Relaxed structures: P21/m Nb2Se3(10-1) on P21/m Ta2Se3(10-1)

2 cells of Nb2Se3(10-1) on 2 of Ta2Se3(10-1), with [010] along [010]; the film is strained by −0.5% and −1.1% in the plane and +0.8% along its normal. The learned potential PET-MAD placed the film on the substrate, for up to three pairs of terminations. DFT then relaxed up to 6 Å on each side of the interface, with the rest of the substrate held and the rest of the film rigid, and the same atoms of each slab alone.

The interface (16 Nb, 48 Se and 16 Ta atoms), relaxed in r2SCAN+rVV10:
80
Lattice="6.8299 0 0 0 9.912 0 0 0 34.56" pbc="T T F"
Se 2.565 6.409 6.6
Se 5.98 6.409 6.6
Se 0.859 9.642 6.731
Se 4.274 9.642 6.731
Se 0.859 3.419 7.026
Se 4.274 3.419 7.026
Ta 2.567 1.585 7.548
Ta 5.982 1.585 7.548
Ta 2.563 8.292 8.315
Ta 5.978 8.292 8.315
Ta 0.856 5.808 8.425
Ta 4.271 5.808 8.425
Ta 0.857 2.616 9.564
Ta 4.272 2.616 9.564
Se 2.566 0.7 9.891
Se 5.981 0.7 9.891
Se 0.856 7.702 10.1
Se 4.27 7.702 10.1
Se 2.566 4.604 10.2
Se 5.981 4.604 10.2
Se 4.272 2.501 12.485
Se 0.856 2.472 12.573
Se 2.564 9.282 12.666
Se 5.997 9.283 12.695
Se 0.861 6.301 12.923
Se 4.274 6.322 12.931
Ta 2.571 4.434 13.246
Ta 5.976 4.432 13.246
Ta 2.781 1.26 14.353
Ta 5.755 1.287 14.35
Ta 0.892 8.611 14.465
Ta 4.262 8.638 14.467
Ta 0.862 5.433 15.339
Ta 4.276 5.454 15.354
Se 2.586 3.568 15.681
Se 5.968 3.572 15.687
Se 2.558 7.365 16.015
Se 5.999 7.375 16.004
Se 0.861 0.61 16.076
Se 4.278 0.478 16.287
Se 4.277 5.446 18.327
Se 0.861 5.509 18.425
Se 2.556 2.387 18.604
Se 5.995 2.389 18.607
Se 2.572 8.535 18.972
Se 5.979 8.535 18.973
Nb 0.86 0.489 19.304
Nb 4.276 0.498 19.287
Nb 0.865 3.663 20.164
Nb 4.273 3.668 20.152
Nb 2.685 6.184 20.233
Nb 5.865 6.188 20.234
Nb 2.567 9.372 21.428
Nb 5.984 9.372 21.428
Se 0.861 1.351 21.707
Se 4.275 1.355 21.699
Se 2.568 4.322 21.95
Se 5.983 4.321 21.946
Se 0.86 7.386 22.047
Se 4.275 7.396 22.085
Se 2.568 9.532 24.384
Se 5.983 9.532 24.384
Se 0.857 2.717 24.546
Se 4.272 2.717 24.546
Se 2.568 5.636 24.765
Se 5.983 5.636 24.765
Nb 0.861 7.537 25.051
Nb 4.276 7.537 25.051
Nb 0.859 0.841 26.228
Nb 4.274 0.841 26.228
Nb 2.563 3.245 26.356
Nb 5.978 3.245 26.356
Nb 2.563 6.49 27.107
Nb 5.978 6.49 27.107
Se 0.857 8.333 27.57
Se 4.272 8.333 27.57
Se 0.861 4.637 27.952
Se 4.276 4.637 27.952
Se 2.566 1.388 28.085
Se 5.981 1.388 28.085

The strained slab of P21/m Nb2Se3(10-1) alone (16 Nb and 24 Se atoms), relaxed in r2SCAN+rVV10:
40
Lattice="6.8299 0 0 0 9.912 0 0 0 23.04" pbc="T T F"
Se 4.259 5.554 6.696
Se 2.547 2.376 6.752
Se 5.97 2.377 6.756
Se 0.844 5.592 6.845
Se 2.559 8.589 7.207
Se 5.958 8.591 7.204
Nb 0.844 0.533 7.654
Nb 4.257 0.538 7.659
Nb 0.852 3.633 8.433
Nb 4.255 3.703 8.414
Nb 2.662 6.227 8.589
Nb 5.853 6.233 8.588
Nb 2.558 9.42 9.711
Nb 5.961 9.42 9.71
Se 0.845 1.39 10.03
Se 4.259 1.404 10.028
Se 2.554 4.311 10.215
Se 5.966 4.311 10.207
Se 0.844 7.434 10.378
Se 4.259 7.438 10.412
Se 2.552 9.583 12.688
Se 5.967 9.583 12.688
Se 0.841 2.768 12.85
Se 4.255 2.768 12.85
Se 2.551 5.686 13.069
Se 5.966 5.686 13.069
Nb 0.845 7.588 13.355
Nb 4.26 7.588 13.355
Nb 0.842 0.892 14.533
Nb 4.257 0.892 14.533
Nb 2.547 3.296 14.661
Nb 5.962 3.296 14.661
Nb 2.546 6.541 15.412
Nb 5.961 6.541 15.412
Se 0.84 8.384 15.875
Se 4.255 8.384 15.875
Se 0.845 4.688 16.256
Se 4.26 4.688 16.256
Se 2.549 1.439 16.389
Se 5.964 1.439 16.389
